Relaxed structures from a DFT study of these cases:
- Mo(CO)6 adsorbed on a full inhibitor layer of hexanethiol (bound by HexSH → C6H13* + S* + ½ H2; 2.6 per nm²) on bare Mo(110)
- the reaction Mo(CO)6 → Mo(CO)5* + CO* at a full inhibitor layer of hexanethiol (bound by HexSH → C6H13* + S* + ½ H2; 2.6 per nm²) on bare Mo(110)
- the reaction [S]* + Mo(CO)6 → [S]Mo(CO)5* + CO at a full inhibitor layer of hexanethiol (bound by HexSH → C6H13* + S* + ½ H2; 2.6 per nm²) on bare Mo(110)
- Mo(CO)6 adsorbed on a full inhibitor layer of hexanethiol (bound by HexSH → C6H13* + S* + ½ H2; 2.6 per nm²), less one molecule per cell, on bare Mo(110)

They can include metastable forms and reference structures, such as a clean host or a free molecule. Learned potentials proposed many of the starting structures, and made any amorphous part.

A slab (C30H52Mo89O6S4), relaxed in r2SCAN+rVV10 with the first 44 atoms held:
181
Lattice="12.9631 0 0 -6.1003 11.8623 0 0 0 30" pbc="T T F"
Mo 6.482 0 6
Mo 9.15 0.539 6
Mo 11.819 1.078 6
Mo 1.525 1.618 6
Mo 4.194 2.157 6
Mo 6.863 2.696 6
Mo 9.532 3.235 6
Mo -0.762 3.774 6
Mo 1.906 4.314 6
Mo 4.575 4.853 6
Mo 7.244 5.392 6
Mo -3.05 5.931 6
Mo -0.381 6.47 6
Mo 2.288 7.01 6
Mo 4.957 7.549 6
Mo 7.625 8.088 6
Mo -2.669 8.627 6
Mo 0 9.166 6
Mo 2.669 9.706 6
Mo 5.338 10.245 6
Mo -4.957 10.784 6
Mo -2.288 11.323 6
Mo 0 0 8.223
Mo 2.669 0.539 8.223
Mo 5.338 1.078 8.223
Mo 8.007 1.618 8.223
Mo 10.676 2.157 8.223
Mo 0.381 2.696 8.223
Mo 3.05 3.235 8.223
Mo 5.719 3.774 8.223
Mo 8.388 4.314 8.223
Mo -1.906 4.853 8.223
Mo 0.763 5.392 8.223
Mo 3.431 5.931 8.223
Mo 6.1 6.47 8.223
Mo 8.769 7.01 8.223
Mo -1.525 7.549 8.223
Mo 1.144 8.088 8.223
Mo 3.813 8.627 8.223
Mo 6.482 9.166 8.223
Mo -3.813 9.706 8.223
Mo -1.144 10.245 8.223
Mo 1.525 10.784 8.223
Mo 4.194 11.323 8.223
Mo 11.84 1.095 10.418
Mo 6.9 2.667 10.437
Mo 4.603 4.827 10.433
Mo 2.266 7.016 10.427
Mo 7.593 8.096 10.428
Mo -0.035 9.198 10.4
Mo -2.306 11.329 10.444
Mo 6.465 0.001 10.455
Mo 9.147 0.532 10.479
Mo 1.521 1.63 10.455
Mo 4.201 2.152 10.463
Mo 9.55 3.249 10.463
Mo -0.727 3.766 10.457
Mo 1.918 4.317 10.508
Mo 7.244 5.394 10.467
Mo -3.048 5.934 10.458
Mo -0.384 6.467 10.459
Mo 4.946 7.529 10.47
Mo -2.669 8.623 10.463
Mo 2.663 9.705 10.499
Mo 5.318 10.222 10.489
Mo -4.965 10.784 10.45
Mo 1.049 8.068 12.535
Mo 2.735 0.538 12.595
Mo 5.378 1.112 12.586
Mo 10.668 2.194 12.607
Mo 3.009 3.211 12.65
Mo 5.692 3.745 12.601
Mo 8.419 4.265 12.614
Mo -1.825 4.877 12.619
Mo 3.482 5.939 12.633
Mo 6.168 6.472 12.627
Mo 8.746 6.974 12.638
Mo -1.516 7.582 12.605
Mo -3.903 9.682 12.566
Mo 1.511 10.774 12.646
Mo 4.255 11.407 12.607
Mo -6.065 11.833 12.585
Mo 8.015 1.645 12.666
Mo 0.382 2.674 12.695
Mo 0.829 5.4 12.731
Mo 3.733 8.623 12.729
Mo 6.46 9.145 12.683
Mo -1.163 10.267 12.696
C -1.779 11.823 14.35
C 9.005 2.735 14.407
S 5.031 5.181 14.397
S -2.688 6.287 14.389
S 2.18 7.038 14.353
C 7.493 10.241 14.38
S 3.131 10.333 14.406
C 1.35 3.675 14.483
H 5.871 8.687 14.536
H -1.465 9.566 14.505
H 3.288 0.362 14.597
H -0.168 2.031 14.586
H 10.109 2.582 14.621
H -5.588 11.334 14.623
H 5.001 0.756 14.75
H 8.857 3.798 14.715
H -4.425 9.989 14.699
H 2.403 3.464 14.796
H 1.189 4.722 14.813
H 7.853 0.929 14.926
C -1.571 10.542 15.146
C 6.487 9.446 15.175
C 0.393 2.781 15.254
C 8.229 1.864 15.403
H 5.695 10.121 15.504
H 0.365 8.586 15.634
H 0.455 11.024 15.6
H 7.331 2.405 15.715
H -0.42 3.386 15.667
H -2.496 10.281 15.669
H 1.828 1.312 15.87
H 7.666 7.809 15.914
C -0.386 10.533 16.1
H 12.454 0.447 16.341
H 9.95 0.903 16.252
C 1.046 1.93 16.331
H 5.206 7.377 16.31
C 6.99 8.573 16.315
C 0.037 9.134 16.524
C 9.074 1.457 16.61
H -1.921 8.225 16.593
O 7.52 4.896 16.736
H -0.237 6.394 16.668
H 1.555 2.603 17.03
C 5.816 7.922 17.043
H 7.57 9.193 17.008
H -0.641 11.137 16.976
C 0.057 1.04 17.072
H 9.451 2.372 17.087
H 1.888 11.549 17.147
O 4.447 1.451 17.188
O 2.755 5.216 17.227
C -1.037 8.319 17.234
H 0.92 9.211 17.169
H 4.735 9.789 17.2
H 3.04 7.98 17.318
C 6.674 4.608 17.444
C 8.314 0.617 17.624
H -0.683 1.666 17.587
C -0.536 6.922 17.578
H -4.632 11.356 17.555
H 6.197 7.17 17.737
C 4.802 2.357 17.792
C 3.68 4.863 17.792
C 4.931 8.902 17.811
H 7.397 1.146 17.92
C 0.725 0.108 18.079
H -1.305 6.327 18.074
H -1.363 8.842 18.142
H 0.337 6.969 18.234
C 3.593 8.297 18.206
H 6.839 11.276 18.473
H 3.875 11.516 18.582
H 5.467 9.253 18.701
Mo 5.259 4.047 18.845
H 3.718 7.424 18.849
H 2.979 9.015 18.751
C 9.117 0.271 18.871
H 2.205 1.482 18.888
C 1.394 0.84 19.236
H 9.529 1.185 19.312
H 1.68 10.53 19.464
H 0.677 1.473 19.766
C 6.786 3.192 19.906
C 5.602 5.78 19.899
C 2.172 11.4 19.906
H 1.819 0.141 19.958
H 7.487 0.187 20.298
C 3.961 3.464 20.318
O 7.646 2.765 20.526
O 5.801 6.725 20.509
H 2.77 11.055 20.751
O 3.259 3.133 21.157

A slab (C30H52Mo89O6S4), relaxed in r2SCAN+rVV10 with the first 44 atoms held:
181
Lattice="12.9631 0 0 -6.1003 11.8623 0 0 0 30" pbc="T T F"
Mo 6.482 0 6
Mo 9.15 0.539 6
Mo 11.819 1.078 6
Mo 1.525 1.618 6
Mo 4.194 2.157 6
Mo 6.863 2.696 6
Mo 9.532 3.235 6
Mo -0.762 3.774 6
Mo 1.906 4.314 6
Mo 4.575 4.853 6
Mo 7.244 5.392 6
Mo -3.05 5.931 6
Mo -0.381 6.47 6
Mo 2.288 7.01 6
Mo 4.957 7.549 6
Mo 7.625 8.088 6
Mo -2.669 8.627 6
Mo 0 9.166 6
Mo 2.669 9.706 6
Mo 5.338 10.245 6
Mo -4.957 10.784 6
Mo -2.288 11.323 6
Mo 0 0 8.223
Mo 2.669 0.539 8.223
Mo 5.338 1.078 8.223
Mo 8.007 1.618 8.223
Mo 10.676 2.157 8.223
Mo 0.381 2.696 8.223
Mo 3.05 3.235 8.223
Mo 5.719 3.774 8.223
Mo 8.388 4.314 8.223
Mo -1.906 4.853 8.223
Mo 0.763 5.392 8.223
Mo 3.431 5.931 8.223
Mo 6.1 6.47 8.223
Mo 8.769 7.01 8.223
Mo -1.525 7.549 8.223
Mo 1.144 8.088 8.223
Mo 3.813 8.627 8.223
Mo 6.482 9.166 8.223
Mo -3.813 9.706 8.223
Mo -1.144 10.245 8.223
Mo 1.525 10.784 8.223
Mo 4.194 11.323 8.223
Mo 11.841 1.094 10.413
Mo 6.903 2.666 10.429
Mo 4.602 4.828 10.43
Mo 2.264 7.016 10.426
Mo 7.593 8.094 10.437
Mo -0.036 9.199 10.402
Mo -2.306 11.329 10.443
Mo 6.467 0.003 10.457
Mo 9.15 0.533 10.479
Mo 1.519 1.63 10.456
Mo 4.2 2.152 10.461
Mo 9.552 3.249 10.459
Mo -0.728 3.767 10.458
Mo 1.917 4.316 10.509
Mo 7.243 5.397 10.463
Mo -3.047 5.937 10.462
Mo -0.385 6.467 10.461
Mo 4.947 7.527 10.47
Mo -2.671 8.623 10.467
Mo 2.663 9.704 10.498
Mo 5.319 10.22 10.489
Mo -4.965 10.781 10.452
Mo 1.051 8.067 12.539
Mo 2.734 0.535 12.588
Mo 5.377 1.117 12.581
Mo 10.673 2.203 12.601
Mo 3.01 3.22 12.65
Mo 5.696 3.741 12.592
Mo 8.411 4.268 12.594
Mo -1.826 4.886 12.631
Mo 3.47 5.949 12.63
Mo 6.161 6.462 12.63
Mo 8.752 6.964 12.65
Mo -1.516 7.592 12.613
Mo -3.901 9.685 12.579
Mo 1.519 10.773 12.643
Mo 4.262 11.404 12.606
Mo -6.073 11.83 12.583
Mo 8.024 1.639 12.674
Mo 0.387 2.664 12.692
Mo 0.819 5.397 12.736
Mo 3.742 8.618 12.721
Mo 6.468 9.136 12.691
Mo -1.157 10.265 12.693
C -1.78 11.846 14.342
C 9.03 2.77 14.372
S 4.988 5.146 14.383
S -2.657 6.319 14.414
S 2.139 7.008 14.365
S 3.147 10.31 14.395
C 7.477 10.258 14.384
C 1.357 3.654 14.481
H 3.273 0.337 14.592
H -0.07 1.94 14.627
H 10.148 2.696 14.571
H 5.963 8.609 14.58
H -1.322 9.619 14.563
H -5.654 11.344 14.631
H 4.967 0.819 14.724
H 8.814 3.821 14.688
H -4.424 10.062 14.691
H 2.425 3.489 14.776
H 1.159 4.692 14.821
H 7.945 0.914 14.856
C 6.536 9.405 15.206
C -1.495 10.598 15.169
C 0.465 2.713 15.281
C 8.339 1.831 15.363
H 0.513 11.203 15.524
H 5.713 10.022 15.575
H -0.36 3.275 15.725
H -2.392 10.299 15.722
H 1.998 1.323 15.825
H 7.46 2.321 15.784
H 0.508 8.758 15.817
H 10.173 0.905 15.945
H 8.073 8.093 15.926
C -0.292 10.728 16.094
H 6.105 6.75 16.227
C 1.225 1.915 16.332
C 7.184 8.6 16.323
C 9.313 1.369 16.445
H 4.344 8.494 16.473
H 12.726 0.337 16.567
C 0.202 9.403 16.65
O 7.447 4.511 16.775
C 6.243 7.57 16.94
H -1.663 8.349 16.902
H -0.557 11.414 16.91
H 2.207 11.406 16.927
H 9.7 2.261 16.957
H 1.759 2.625 16.975
H 7.533 9.311 17.08
C 0.367 1.003 17.198
H 1.109 9.582 17.238
H 3.89 6.168 17.259
C 4.869 8.092 17.347
C 8.743 0.393 17.459
H 0.174 6.742 17.459
C -0.813 8.67 17.515
H -4.252 11.352 17.573
C 8.007 4.716 17.747
H -0.348 1.607 17.766
H 6.726 7.13 17.82
H 4.5 11.264 17.803
O -1.253 4.196 17.94
H 7.929 0.862 18.027
C 4.015 6.993 17.966
H 4.98 8.924 18.053
C 1.218 0.174 18.156
H 3.019 7.358 18.225
C -0.196 7.458 18.197
H -1.215 9.358 18.269
C 3.716 11.737 18.406
C -2.198 4.528 18.489
H 1.91 0.842 18.682
H 6.571 10.565 18.683
H -0.913 6.942 18.839
H 0.649 7.756 18.824
O -3.668 8.187 18.776
H 10.297 0.717 18.916
H 4.476 6.596 18.874
H 2.753 9.871 18.933
C 9.244 7.065 18.981
C -5.697 11.25 19.173
C 3.187 10.743 19.428
Mo 9.051 5.079 19.481
H 12.774 0.059 19.8
H -5.053 10.659 19.827
C 8.744 3.157 20.124
H 3.98 10.386 20.089
H 2.411 11.196 20.05
C 7.316 5.596 20.449
O 8.537 2.11 20.531
O 6.346 5.883 20.979
C 10.159 5.443 21.171
O -2.17 5.649 22.097

A slab (C30H52Mo89O6S4), relaxed in r2SCAN+rVV10 with the first 44 atoms held:
181
Lattice="12.9631 0 0 -6.1003 11.8623 0 0 0 30" pbc="T T F"
Mo 6.482 0 6
Mo 9.15 0.539 6
Mo 11.819 1.078 6
Mo 1.525 1.618 6
Mo 4.194 2.157 6
Mo 6.863 2.696 6
Mo 9.532 3.235 6
Mo -0.762 3.774 6
Mo 1.906 4.314 6
Mo 4.575 4.853 6
Mo 7.244 5.392 6
Mo -3.05 5.931 6
Mo -0.381 6.47 6
Mo 2.288 7.01 6
Mo 4.957 7.549 6
Mo 7.625 8.088 6
Mo -2.669 8.627 6
Mo 0 9.166 6
Mo 2.669 9.706 6
Mo 5.338 10.245 6
Mo -4.957 10.784 6
Mo -2.288 11.323 6
Mo 0 0 8.223
Mo 2.669 0.539 8.223
Mo 5.338 1.078 8.223
Mo 8.007 1.618 8.223
Mo 10.676 2.157 8.223
Mo 0.381 2.696 8.223
Mo 3.05 3.235 8.223
Mo 5.719 3.774 8.223
Mo 8.388 4.314 8.223
Mo -1.906 4.853 8.223
Mo 0.763 5.392 8.223
Mo 3.431 5.931 8.223
Mo 6.1 6.47 8.223
Mo 8.769 7.01 8.223
Mo -1.525 7.549 8.223
Mo 1.144 8.088 8.223
Mo 3.813 8.627 8.223
Mo 6.482 9.166 8.223
Mo -3.813 9.706 8.223
Mo -1.144 10.245 8.223
Mo 1.525 10.784 8.223
Mo 4.194 11.323 8.223
Mo 6.469 0.001 10.45
Mo 9.549 3.215 10.406
Mo 4.572 4.85 10.448
Mo 2.248 7.025 10.445
Mo 4.98 7.507 10.383
Mo 7.625 8.087 10.437
Mo -2.647 8.633 10.448
Mo 0.018 9.221 10.416
Mo 2.663 9.692 10.446
Mo -4.949 10.784 10.435
Mo 9.155 0.489 10.454
Mo 11.822 1.063 10.467
Mo 1.515 1.611 10.457
Mo 4.206 2.18 10.508
Mo 6.875 2.679 10.452
Mo -0.774 3.753 10.451
Mo 1.885 4.314 10.492
Mo 7.253 5.388 10.479
Mo 9.905 5.919 10.486
Mo -0.383 6.467 10.484
Mo 5.354 10.25 10.476
Mo -2.278 11.35 10.462
Mo -1.408 7.638 12.545
Mo 3.935 8.608 12.489
Mo 2.619 0.506 12.573
Mo 8.011 1.64 12.601
Mo 10.645 2.065 12.569
Mo 6.498 9.177 12.597
Mo -3.888 9.717 12.565
Mo 0.409 2.7 12.72
Mo 3.056 3.149 12.722
Mo 5.695 3.927 12.702
Mo 8.39 4.262 12.671
Mo -1.938 4.771 12.686
Mo 0.751 5.34 12.653
Mo 3.381 5.941 12.659
Mo 6.168 6.553 12.68
Mo 8.85 7.081 12.697
Mo 1.166 8.114 12.687
Mo -1.207 10.274 12.705
Mo 1.388 10.88 12.744
Mo 4.14 11.291 12.672
Mo 6.787 11.833 12.72
Mo 5.314 1.143 12.78
C 7.781 5.509 14.025
C 4.68 2.629 14.119
S 2.788 9.564 14.241
C 7.202 0.692 14.368
C -0.324 4.085 14.401
S 4.86 5.514 14.387
S -2.402 6.569 14.357
S 1.826 6.575 14.407
C 7.52 10.151 14.41
C 11.052 0.597 14.463
H 10.918 1.727 14.536
C -2.052 11.587 14.459
H -1.417 4.159 14.645
O 7.519 6.599 14.582
H -1.117 9.538 14.592
H -4.403 9.788 14.615
H 3 0.081 14.662
H 12.163 0.534 14.653
H 0.842 2.183 14.689
O 3.571 2.83 14.759
H 0.084 5.041 14.78
H -5.379 11.202 14.769
O 0.952 11.412 14.842
H 6.15 8.484 14.891
H 4.668 0.483 14.959
Mo 6.912 2.681 15.018
H -2.749 9.656 15.198
C -1.83 10.244 15.158
C 0.252 2.974 15.271
C 6.61 9.374 15.37
H 5.769 10.009 15.64
H -0.556 2.403 15.725
C 8.728 3.051 15.717
C 10.399 0.128 15.785
H 9.399 0.567 15.843
H 4.132 10.914 15.763
H 2.01 4.043 15.913
O 9.754 3.3 16.193
H 8.134 8.21 16.338
H -0.208 8.411 16.319
C 1.198 3.467 16.36
C 6.396 4.118 16.369
H 2.184 1.563 16.532
H -0.357 10.954 16.541
C 7.338 8.904 16.625
C -1.218 10.296 16.562
C 6.545 1.659 16.667
H -2.684 7.948 16.727
H 12.2 0.023 16.962
H 0.63 4.154 16.999
C 11.188 0.445 17.05
H -1 6.15 17.076
H 5.865 7.42 17.123
C -0.797 8.928 17.091
H 7.825 9.772 17.094
H 11.311 1.526 17.173
C 1.764 2.33 17.198
H -1.961 10.752 17.228
O 6.231 4.789 17.287
C -1.95 8.035 17.534
H 3.678 3.212 17.562
C 6.406 8.233 17.622
O 6.447 1.102 17.67
H 0.956 1.848 17.764
C -1.485 6.639 17.925
H -0.116 9.075 17.935
H 5.647 8.954 17.951
H 4.131 10.693 18.105
C 2.854 2.797 18.153
H -2.319 6.008 18.237
C 4.41 11.738 18.291
H -2.471 8.51 18.373
H 9.57 0.411 18.468
H 3.769 0.858 18.456
H 7.846 6.912 18.506
H -0.763 6.679 18.744
H 2.469 3.62 18.765
C 7.14 7.681 18.838
C 3.363 1.679 19.05
H 7.743 8.479 19.287
H 6.216 11.254 19.344
H 5.587 6.303 19.45
C 5.288 11.808 19.534
H 11.685 0.985 19.712
H 2.557 1.277 19.67
H 4.158 2.024 19.713
C 6.192 7.103 19.879
H 5.512 7.872 20.254
H 4.307 10.205 20.611
H 6.735 6.694 20.733
C 4.598 11.247 20.769
H 3.691 11.81 20.999
H 5.246 11.283 21.645

A slab (C24H52Mo88S4), relaxed in r2SCAN+rVV10 with the first 44 atoms held:
168
Lattice="12.9631 0 0 -6.1003 11.8623 0 0 0 27.5" pbc="T T F"
Mo 6.482 0 6
Mo 9.15 0.539 6
Mo 11.819 1.078 6
Mo 1.525 1.618 6
Mo 4.194 2.157 6
Mo 6.863 2.696 6
Mo 9.532 3.235 6
Mo -0.762 3.774 6
Mo 1.906 4.314 6
Mo 4.575 4.853 6
Mo 7.244 5.392 6
Mo -3.05 5.931 6
Mo -0.381 6.47 6
Mo 2.288 7.01 6
Mo 4.957 7.549 6
Mo 7.625 8.088 6
Mo -2.669 8.627 6
Mo 0 9.166 6
Mo 2.669 9.706 6
Mo 5.338 10.245 6
Mo -4.957 10.784 6
Mo -2.288 11.323 6
Mo 0 0 8.223
Mo 2.669 0.539 8.223
Mo 5.338 1.078 8.223
Mo 8.007 1.618 8.223
Mo 10.676 2.157 8.223
Mo 0.381 2.696 8.223
Mo 3.05 3.235 8.223
Mo 5.719 3.774 8.223
Mo 8.388 4.314 8.223
Mo -1.906 4.853 8.223
Mo 0.763 5.392 8.223
Mo 3.431 5.931 8.223
Mo 6.1 6.47 8.223
Mo 8.769 7.01 8.223
Mo -1.525 7.549 8.223
Mo 1.144 8.088 8.223
Mo 3.813 8.627 8.223
Mo 6.482 9.166 8.223
Mo -3.813 9.706 8.223
Mo -1.144 10.245 8.223
Mo 1.525 10.784 8.223
Mo 4.194 11.323 8.223
Mo 11.841 1.091 10.419
Mo 6.899 2.669 10.438
Mo 4.602 4.829 10.435
Mo 2.265 7.014 10.429
Mo 7.595 8.096 10.427
Mo -0.033 9.2 10.403
Mo -2.306 11.33 10.444
Mo 6.465 0.004 10.458
Mo 9.147 0.533 10.48
Mo 1.518 1.629 10.455
Mo 4.201 2.153 10.461
Mo 9.55 3.247 10.461
Mo -0.727 3.765 10.455
Mo 1.919 4.318 10.507
Mo 7.245 5.393 10.462
Mo -3.046 5.936 10.459
Mo -0.384 6.467 10.46
Mo 4.945 7.526 10.466
Mo -2.669 8.626 10.465
Mo 2.662 9.705 10.499
Mo 5.317 10.221 10.486
Mo -4.967 10.783 10.453
Mo 1.05 8.067 12.541
Mo 2.727 0.529 12.591
Mo 5.373 1.123 12.585
Mo 10.667 2.198 12.603
Mo 3.004 3.213 12.642
Mo 5.687 3.75 12.608
Mo 8.417 4.267 12.602
Mo -1.819 4.877 12.621
Mo 3.483 5.941 12.643
Mo 6.172 6.47 12.615
Mo 8.758 6.969 12.633
Mo -1.513 7.59 12.609
Mo -3.902 9.685 12.575
Mo 1.511 10.778 12.647
Mo 4.256 11.404 12.609
Mo -6.076 11.826 12.593
Mo 8.018 1.646 12.677
Mo 0.382 2.66 12.689
Mo 0.828 5.395 12.734
Mo 3.738 8.623 12.717
Mo 6.465 9.136 12.68
Mo -1.151 10.273 12.7
C -1.798 11.854 14.348
C 9.025 2.76 14.391
S 5.06 5.215 14.401
S -2.662 6.294 14.391
S 2.143 7.004 14.363
C 7.459 10.194 14.404
S 3.136 10.313 14.399
C 1.368 3.652 14.473
H 5.887 8.579 14.501
H -1.339 9.622 14.545
H 3.257 0.362 14.593
H -0.085 1.963 14.634
H 10.14 2.661 14.585
H 4.963 0.812 14.737
H 8.839 3.821 14.693
H -4.436 10.004 14.692
H -5.694 11.264 14.681
H 2.429 3.454 14.775
H 1.204 4.697 14.806
H 7.878 0.954 14.923
C 6.544 9.268 15.181
C -1.549 10.592 15.161
C 0.432 2.758 15.274
C 8.317 1.859 15.41
H 8.043 7.787 15.587
H -2.477 10.279 15.649
H -0.402 3.356 15.652
H 5.758 9.844 15.683
H 0.417 11.224 15.7
H 7.463 2.396 15.834
H 0.556 8.812 15.775
H 10.134 0.9 16.006
H 1.895 1.355 16.002
C 7.232 8.293 16.126
C -0.409 10.679 16.168
C 1.106 2 16.412
H 6.521 7.51 16.41
C 9.278 1.381 16.497
H -1.788 8.264 16.452
H 12.678 0.37 16.608
C 0.087 9.314 16.629
H -0.019 6.543 16.734
H 2.22 11.391 16.942
H 9.666 2.27 17.009
H 1.607 2.738 17.046
H -0.751 11.28 17.02
H -4.477 9.762 17.087
C 0.127 1.172 17.235
C -0.999 8.411 17.199
C 7.773 8.976 17.373
H 0.88 9.45 17.372
C 8.672 0.404 17.494
H -0.726 1.803 17.512
C -0.461 7.044 17.599
H -3.667 7.529 17.811
H 6.954 9.489 17.893
H 7.791 0.853 17.972
H -1.254 6.402 17.99
H -1.472 8.899 18.06
H 4.458 11.419 18.072
H -4.482 11.845 18.239
C 8.457 8.007 18.328
H 0.313 7.132 18.365
C 0.734 0.574 18.502
H 7.758 7.202 18.583
C 3.558 11.807 18.566
H 6.881 11.731 18.935
H 10.522 1.883 19.075
H 3.123 10.963 19.11
H 1.889 2.287 19.205
H -3.349 9.519 19.366
C 10.042 1.032 19.562
C 1.104 1.614 19.553
C -4.02 8.689 19.599
H 0.236 2.224 19.816
H 9.157 1.41 20.082
H -3.48 7.997 20.248
H 8.104 9.097 20.169
H 10.734 0.656 20.318
H 1.464 1.137 20.466

A slab (C30H52Mo89O6S4), relaxed in r2SCAN+rVV10 with the first 44 atoms held:
181
Lattice="12.9631 0 0 -6.1003 11.8623 0 0 0 30" pbc="T T F"
Mo 6.482 0 6
Mo 9.15 0.539 6
Mo 11.819 1.078 6
Mo 1.525 1.618 6
Mo 4.194 2.157 6
Mo 6.863 2.696 6
Mo 9.532 3.235 6
Mo -0.762 3.774 6
Mo 1.906 4.314 6
Mo 4.575 4.853 6
Mo 7.244 5.392 6
Mo -3.05 5.931 6
Mo -0.381 6.47 6
Mo 2.288 7.01 6
Mo 4.957 7.549 6
Mo 7.625 8.088 6
Mo -2.669 8.627 6
Mo 0 9.166 6
Mo 2.669 9.706 6
Mo 5.338 10.245 6
Mo -4.957 10.784 6
Mo -2.288 11.323 6
Mo 0 0 8.223
Mo 2.669 0.539 8.223
Mo 5.338 1.078 8.223
Mo 8.007 1.618 8.223
Mo 10.676 2.157 8.223
Mo 0.381 2.696 8.223
Mo 3.05 3.235 8.223
Mo 5.719 3.774 8.223
Mo 8.388 4.314 8.223
Mo -1.906 4.853 8.223
Mo 0.763 5.392 8.223
Mo 3.431 5.931 8.223
Mo 6.1 6.47 8.223
Mo 8.769 7.01 8.223
Mo -1.525 7.549 8.223
Mo 1.144 8.088 8.223
Mo 3.813 8.627 8.223
Mo 6.482 9.166 8.223
Mo -3.813 9.706 8.223
Mo -1.144 10.245 8.223
Mo 1.525 10.784 8.223
Mo 4.194 11.323 8.223
Mo 11.836 1.094 10.407
Mo 1.518 1.63 10.449
Mo 6.899 2.675 10.436
Mo 4.603 4.831 10.448
Mo 2.266 7.015 10.436
Mo 7.586 8.09 10.443
Mo -0.031 9.198 10.398
Mo -4.965 10.785 10.443
Mo -2.304 11.331 10.438
Mo 6.468 0.003 10.452
Mo 9.146 0.534 10.476
Mo 4.206 2.157 10.461
Mo 9.546 3.248 10.461
Mo -0.729 3.767 10.451
Mo 1.921 4.32 10.508
Mo 7.242 5.395 10.471
Mo -3.048 5.935 10.46
Mo -0.381 6.467 10.46
Mo 4.942 7.522 10.478
Mo -2.665 8.619 10.455
Mo 2.665 9.704 10.498
Mo 5.319 10.215 10.486
Mo 1.057 8.07 12.543
Mo 2.737 0.542 12.582
Mo 5.385 1.129 12.572
Mo 10.661 2.199 12.596
Mo 2.999 3.208 12.643
Mo 5.677 3.768 12.628
Mo 8.414 4.271 12.606
Mo -1.821 4.879 12.62
Mo 8.747 6.974 12.648
Mo -1.513 7.583 12.603
Mo -3.904 9.69 12.556
Mo 1.514 10.769 12.637
Mo 4.263 11.402 12.604
Mo 6.88 11.824 12.573
Mo 8.018 1.637 12.683
Mo 0.372 2.66 12.682
Mo 0.824 5.387 12.733
Mo 3.497 5.942 12.674
Mo 6.17 6.485 12.664
Mo 3.771 8.62 12.727
Mo 6.477 9.136 12.684
Mo -1.16 10.26 12.68
C 7.532 10.3 14.327
C -1.764 11.823 14.291
C 9.011 2.751 14.382
S -2.664 6.292 14.389
S 2.097 6.974 14.366
S 3.15 10.314 14.384
H -0.214 2.021 14.544
C 1.35 3.627 14.461
S 5.031 5.21 14.478
H -1.414 9.581 14.505
H -4.314 10.237 14.517
H 3.318 0.383 14.566
H 10.12 2.64 14.596
H -5.645 11.379 14.59
H 5.038 0.759 14.658
H 8.817 3.801 14.708
H 7.883 0.901 14.818
H 2.404 3.419 14.782
H 1.18 4.674 14.787
H 6.296 8.563 14.928
C -1.542 10.572 15.121
C 0.385 2.737 15.225
C 8.273 1.817 15.342
C 6.872 9.414 15.384
H 0.499 11.017 15.549
H -2.466 10.312 15.645
H 7.378 2.314 15.724
H -0.406 3.356 15.662
H 8.604 8.199 15.709
H 1.731 1.161 15.801
H 0.323 8.589 15.807
H 6.113 9.982 15.931
H 10.052 0.844 16.024
C -0.365 10.603 16.081
C 1.011 1.837 16.279
C 7.932 8.828 16.31
H 12.399 0.376 16.379
C 9.188 1.35 16.472
C -0.014 9.23 16.631
C 4.509 2.615 16.702
H -2.014 8.412 16.706
C 3.92 8.422 16.687
H -4.419 9.659 16.685
O 4.254 1.493 16.792
H -0.605 11.292 16.895
H 9.569 2.252 16.965
H 1.589 2.466 16.96
C 6.871 4.509 17.023
O 8.016 4.537 16.993
H -0.472 6.514 17.049
H 2.092 11.386 16.973
C -0.019 1.038 17.064
Mo 4.822 4.567 17.122
H 6.815 7.194 17.112
C 2.805 4.853 17.237
H 0.839 9.33 17.306
O 1.684 5.015 17.417
C -1.151 8.537 17.371
C 8.538 0.424 17.488
H -0.768 1.726 17.474
C 7.409 8.033 17.488
O 3.163 8.703 17.476
H 9.193 6.881 17.763
H -4.722 11.439 17.807
H 7.649 0.905 17.917
C -0.732 7.168 17.884
H 6.725 8.653 18.081
C 0.59 0.226 18.205
H -1.487 9.172 18.2
H 4.287 11.428 18.161
C 4.9 6.228 18.306
C 8.547 7.528 18.367
H -1.53 6.685 18.452
H 0.146 7.241 18.53
C 9.491 0.012 18.61
H 6.686 11.422 18.615
H -3.796 8.384 18.659
C 4.828 3.767 18.901
H 2.007 1.69 18.987
H 10.414 1.951 19.01
O 4.861 6.961 19.188
H 2.922 11.079 19.197
C 1.161 1.088 19.325
H 7.524 5.892 19.376
C 9.888 1.153 19.538
C 8.097 6.788 19.619
H 0.401 1.769 19.716
O 4.827 3.258 19.936
H 9.006 1.597 20.006
H 1.515 0.473 20.153
H 8.955 6.477 20.217
H 7.463 7.42 20.244
H 10.546 0.802 20.335
